Relaxed surfaces of NaK7Sn8O12 (R32)

Miller indices refer to the conventional cell with roughly a = 11.8 Å, c = 14.5 Å. A slab's termination, or an adsorbate's site, needn't be the most stable one. Unless it was free, the lattice is the bulk crystal's, which may come from another functional.

A (0001) slab (21 K, 3 Na, 36 O and 24 Sn atoms), relaxed in r2SCAN with the first 32 atoms held:
84
Lattice="11.9269 0 0 5.9634 10.329 0 0 0 29.7604" pbc="T T F"
K 2.989 1.709 12.513
K 8.952 1.734 12.513
K 5.949 6.886 12.513
K 11.927 6.886 12.513
Sn 5.963 3.443 13.79
Sn 11.927 3.417 13.828
Sn 8.923 8.62 13.828
Sn 14.931 8.621 13.828
O 7.342 2.35 14.849
O 4.327 2.796 14.849
O 6.221 5.183 14.849
Na 0 0 14.88
O 3.274 0 14.88
K 5.95 0 14.88
O 9.383 0 14.88
O 1.272 2.203 14.88
O 10.29 2.835 14.88
O 12.185 5.146 14.911
K 2.989 5.176 14.88
K 8.952 5.153 14.88
O 4.326 7.494 14.88
O 10.291 7.533 14.911
O 13.305 7.979 14.911
O 7.236 8.126 14.88
Sn 2.959 1.709 15.933
Sn 8.968 1.708 15.933
Sn 5.964 6.912 15.933
Sn 11.927 6.886 15.97
K 5.963 3.443 17.247
K 11.913 3.443 17.247
K 8.952 8.62 17.247
K 14.916 8.595 17.247
K 8.788 5.15 7.834
K 14.831 5.105 7.85
Sn 5.948 6.903 9.047
Sn 11.868 6.938 9.023
Sn 3.02 1.707 9.078
Sn 8.894 1.679 9.056
O 4.123 6.371 9.805
O 9.255 3.54 9.853
O 10.075 6.352 9.879
O 3.412 3.524 10.011
O 13.163 5.655 10.018
K 11.886 3.28 10.095
O 7.074 5.513 10.102
K 14.909 8.739 10.073
K 8.926 8.775 10.105
O 12.191 8.531 10.248
O 4.36 0.75 10.26
O 10.288 0.76 10.269
O 1.477 1.074 10.283
O 7.322 1.295 10.316
Na 5.881 3.267 10.321
O 6.202 8.481 10.311
Sn 8.872 5.143 11.06
Sn 14.895 5.225 11.069
Sn 5.99 0.016 11.206
Sn 5.968 10.321 11.221
Sn 8.95 5.199 18.549
Sn 2.986 5.163 18.57
Sn 17.823 10.314 18.622
Sn 11.884 10.258 18.677
O 10.414 4.115 19.426
Na 11.864 6.714 19.42
O 15.294 6.971 19.433
O 4.431 4.028 19.488
O 9.377 6.992 19.47
O 7.359 4.404 19.562
O 13.217 4.652 19.587
O 12.158 1.701 19.728
K 2.933 1.817 19.66
K 8.952 1.891 19.653
K 5.977 6.748 19.67
O 16.139 9.799 19.72
O 13.039 8.933 19.772
O 7.195 9.192 19.787
O 10.192 9.833 19.758
O 6.288 1.573 19.86
Sn 5.966 3.446 20.721
Sn 11.901 3.552 20.692
Sn 8.929 8.533 20.715
Sn 14.844 8.486 20.684
K 11.828 0.028 21.831
K 11.876 10.202 21.891

A (10-14) slab (28 K, 4 Na, 48 O and 32 Sn atoms), relaxed in r2SCAN with the first 42 atoms held:
112
Lattice="11.9269 0 0 0 14.5627 0 0 0 28.9973" pbc="T T F"
O 7.342 7.715 12.086
O 1.272 7.863 12.104
Sn 5.963 6.337 12.732
Sn 0 6.373 12.705
K 0 2.666 12.82
K 5.949 2.666 12.82
Na 0 9.947 12.82
O 3.274 9.947 12.82
K 5.95 9.947 12.82
O 9.383 9.947 12.82
Sn 0 13.521 12.935
Sn 5.963 13.557 12.908
O 1.272 12.031 13.536
O 7.342 12.179 13.554
O 4.327 12.601 13.699
O 10.29 12.628 13.742
Sn 2.959 11.221 14.371
Sn 8.968 11.221 14.371
O 0.258 0.24 14.522
K 2.989 0.28 14.503
O 6.221 0.296 14.475
K 8.952 0.257 14.495
K 8.952 7.538 14.495
K 2.989 7.561 14.503
Sn 3.004 3.879 14.627
Sn 8.923 3.879 14.627
O 4.326 2.471 15.256
O 10.291 2.498 15.298
O 1.378 2.92 15.443
O 7.236 3.069 15.461
Sn 0 1.542 16.089
Sn 5.964 1.579 16.062
O 3.419 5.152 16.177
Na 5.963 5.152 16.177
O 9.237 5.152 16.177
K 11.913 5.152 16.177
K 5.963 12.434 16.177
K 11.913 12.434 16.177
Sn 5.964 8.726 16.293
Sn 0 8.763 16.266
O 7.236 7.236 16.894
O 1.378 7.384 16.912
K 2.399 10.388 7.331
K 8.784 2.691 7.744
Sn 8.987 13.356 7.844
Sn 3.038 13.591 7.977
O 0.243 9.751 8.236
O 4.363 12.03 8.518
Sn 6.15 11.233 8.607
O 1.519 12.532 8.85
O 9.219 0.517 8.954
O 10.348 12.399 8.971
O 7.244 12.83 8.999
K 11.903 0.102 9.319
Sn 0.049 3.792 9.518
K 11.858 7.605 9.464
Sn 0.001 11.191 9.542
O 3.566 0.133 9.619
Sn 5.839 3.757 9.573
Na 5.941 0.159 9.661
K 6.003 7.459 9.676
O 7.175 2.288 10.109
O 10.155 3.016 10.115
O 1.231 2.339 10.323
O 4.313 2.948 10.608
Sn 8.958 1.456 10.743
Sn 2.964 1.474 11.036
O 0.246 5.096 11.12
O 6.252 5.14 11.071
K 2.976 12.346 11.128
K 2.938 5.085 11.154
K 8.948 5.092 11.182
K 8.986 12.351 11.197
Sn 2.939 8.699 11.256
Sn 8.981 8.698 11.263
O 4.354 7.317 11.898
O 10.29 7.273 11.888
O 4.326 7.827 17.109
O 10.317 7.782 17.099
Sn 3.017 6.401 17.734
Sn 8.903 6.401 17.741
K 3.022 2.748 17.8
K 2.985 10.007 17.815
K 8.902 10.014 17.844
K 8.939 2.753 17.87
O 0.289 9.959 17.927
O 6.21 10.004 17.878
Sn 8.928 13.625 17.961
Sn 2.995 13.643 18.254
O 10.277 12.152 18.389
O 7.195 12.76 18.675
O 4.191 12.083 18.882
O 1.212 12.811 18.889
Na 11.905 0.378 19.336
K 0.039 7.64 19.321
O 9.53 0.404 19.378
Sn 11.803 11.342 19.424
Sn 5.965 3.908 19.456
K 5.895 7.495 19.534
Sn 6.013 11.307 19.479
K 5.939 0.435 19.679
O 3.256 0.019 20.043
O 1.281 2.27 19.998
O 4.384 2.701 20.027
O 7.482 2.568 20.147
Sn 0.187 3.866 20.39
O 10.326 3.069 20.479
O 6.206 5.349 20.762
Sn 9.001 1.508 21.021
Sn 3.024 1.743 21.153
K 2.82 12.409 21.254
K 8.363 4.711 21.667

A (0001) slab (21 K, 3 Na, 36 O and 24 Sn atoms), relaxed in r2SCAN with the first 28 atoms held:
84
Lattice="11.9269 0 0 5.9634 10.329 0 0 0 28.4838" pbc="T T F"
Sn 11.927 6.886 12.513
Sn 3.004 1.735 12.551
Sn 8.923 1.734 12.551
Sn 5.964 6.86 12.551
O 4.326 0.608 13.604
O 10.291 0.647 13.635
O 1.378 1.093 13.635
O 7.236 1.24 13.604
O 3.419 3.443 13.604
Na 5.963 3.443 13.604
O 9.237 3.443 13.604
K 11.913 3.443 13.604
O 7.236 5.646 13.604
O 13.305 5.793 13.573
O 10.291 6.239 13.573
O 4.326 6.278 13.604
O 6.221 8.589 13.635
K 8.952 8.619 13.604
O 12.185 8.626 13.573
K 14.915 8.596 13.604
Sn 0 0 14.694
Sn 5.964 0.026 14.656
Sn 3.004 5.151 14.656
Sn 8.923 5.152 14.656
K 2.989 1.709 15.97
K 8.952 1.734 15.97
K 5.949 6.886 15.97
K 11.927 6.886 15.97
Sn 0 0 7.835
Sn 9.056 5.208 7.868
Sn 14.816 5.239 7.868
Sn 11.909 10.212 7.868
K 3.037 1.73 8.378
K 8.91 1.766 8.378
K 5.943 6.834 8.378
O 6.308 1.64 8.926
O 12.36 1.691 8.933
O 4.23 4.046 8.926
O 7.352 4.643 8.926
O 7.211 9.108 8.933
O 16.209 9.859 8.933
O 10.205 3.958 9.01
O 13.172 4.842 9.05
O 9.534 6.83 9.05
Na 11.927 6.886 9.011
O 15.324 6.859 9.01
O 13.075 8.987 9.05
O 10.252 9.841 9.01
Sn 5.963 3.443 9.802
Sn 11.945 3.441 9.877
Sn 8.935 8.593 9.877
Sn 14.901 8.624 9.877
K 0 0 11.151
K 5.938 0.05 11.169
K 8.914 5.117 11.169
K 3.038 5.162 11.169
Sn 5.963 3.443 17.165
Sn 11.903 3.45 17.439
Sn 8.963 8.624 17.439
Sn 14.915 8.584 17.439
Na 0 0 18.188
K 5.946 0.07 18.303
O 7.382 2.446 18.315
O 4.39 2.713 18.315
K 3.051 5.145 18.303
K 8.893 5.115 18.303
O 6.118 5.17 18.315
O 9.398 0.027 18.404
O 1.288 2.177 18.404
O 7.204 8.125 18.404
O 12.301 5.121 18.606
O 10.212 7.444 18.606
O 13.268 8.092 18.606
O 10.351 2.895 18.684
O 16.171 7.517 18.684
O 9.258 10.247 18.684
Sn 8.92 1.703 19.483
Sn 2.978 1.752 19.483
Sn 5.992 6.874 19.483
Sn 11.927 6.886 19.599
K 5.963 3.443 20.437
K 11.977 3.266 20.746
K 8.767 8.653 20.746
K 15.037 8.739 20.746

A (01-12) slab (14 K, 2 Na, 24 O and 16 Sn atoms), relaxed in r2SCAN with the first 24 atoms held:
56
Lattice="8.356 0 0 0 11.9269 0 0 0 27.0127" pbc="T T F"
Sn 5.98 5.963 11.94
Sn 5.98 0 11.985
O 3.942 5.706 12.026
K 3.934 2.975 12.069
K 8.132 2.975 12.055
Sn 1.908 5.963 12.139
K 3.954 8.938 12.055
K 8.112 8.938 12.069
O 3.946 11.669 12.098
Sn 1.908 0 12.185
O 2.025 1.637 13.382
O 1.975 7.599 13.378
O 1.607 4.585 13.631
O 1.504 10.655 13.74
Sn 1.692 2.959 14.887
Sn 1.692 8.968 14.887
K 3.866 0.014 14.988
Na 8.044 0 14.988
O 8.044 2.544 14.988
K 3.866 5.963 14.988
K 8.044 5.977 14.988
O 8.044 8.653 14.988
Sn 6.04 2.959 15.088
Sn 6.04 8.968 15.088
Sn 1.658 2.819 8.436
Sn 1.754 8.421 8.722
O 1.787 4.687 8.823
K 4.101 5.769 9.124
Sn 6.243 2.915 9.21
Sn 6.231 8.839 9.214
O 8.228 2.421 9.275
O 8.191 8.202 9.32
K 0.009 11.653 9.263
K 4.068 11.725 9.273
Na 8.278 5.778 9.493
O 2.122 10.111 9.564
O 6.403 4.584 10.448
O 6.3 10.464 10.536
O 5.713 7.508 10.646
O 5.788 1.573 10.681
O 6.336 10.679 16.19
O 6.188 4.591 16.323
O 5.708 1.635 16.616
O 5.779 7.604 16.622
O 3.747 5.672 17.745
O 3.794 11.474 17.69
Sn 5.791 5.924 17.831
Sn 5.812 11.869 17.776
K 3.753 2.871 17.922
K 7.909 2.866 17.913
K 3.683 8.715 17.929
K 7.882 8.913 17.914
O 1.635 1.571 18.368
O 1.501 7.527 18.436
Sn 1.954 11.629 18.545
Sn 1.913 5.68 18.631

A (10-11) slab (14 K, 2 Na, 24 O and 16 Sn atoms), relaxed in r2SCAN with the first 22 atoms held:
56
Lattice="8.356 0 0 -0.1559 8.3545 0 0 0 30.4941" pbc="T T F"
O 6.126 3.905 13.9
O 1.869 8.08 13.85
Sn 1.692 1.724 13.999
Sn 5.824 5.934 14
Sn 6.04 1.865 14.142
Sn 1.752 6.074 14.142
O 3.79 5.829 14.261
O 8.044 1.498 14.361
O 5.708 1.976 16.143
K 3.798 3.85 16.143
O 1.348 6.255 16.143
K 3.71 8.047 16.133
Na 7.888 8.037 16.143
K 7.956 3.859 16.153
O 6.073 8.003 17.925
O 1.819 3.821 18.025
Sn 5.824 1.645 18.144
Sn 1.537 5.854 18.144
Sn 1.752 1.785 18.286
Sn 5.884 5.995 18.287
O 3.786 1.522 18.386
O 7.888 5.7 18.436
O 5.954 2.337 7.814
K 3.887 3.908 7.827
K 8.033 4.035 7.824
K 3.856 8.228 7.828
O 1.804 6.459 7.922
Na -0.109 7.811 8.388
O 6.088 8.095 9.424
O 1.777 3.822 9.472
Sn 5.978 1.807 9.712
Sn 1.76 5.879 9.816
O 3.886 1.698 9.93
Sn 1.852 1.844 9.941
O 8.023 5.963 9.919
Sn 5.986 6.114 9.928
K 8.029 3.978 11.914
O 1.614 2.039 11.966
K 3.876 3.882 11.99
O 5.798 6.246 11.963
K 3.795 8.13 11.955
K 7.948 8.101 12.003
O 1.593 1.879 20.334
K 7.824 3.744 20.338
K 3.644 3.79 20.286
O 5.66 6.168 20.326
K 7.757 7.975 20.306
K 3.505 7.944 20.365
O 5.709 3.74 22.07
O 1.425 7.886 22.14
O 7.706 1.64 22.181
O 3.433 5.794 22.172
Sn 5.5 5.788 22.338
Sn 1.411 1.585 22.362
Sn 6.103 2.164 23.216
Sn 1.845 6.29 23.246
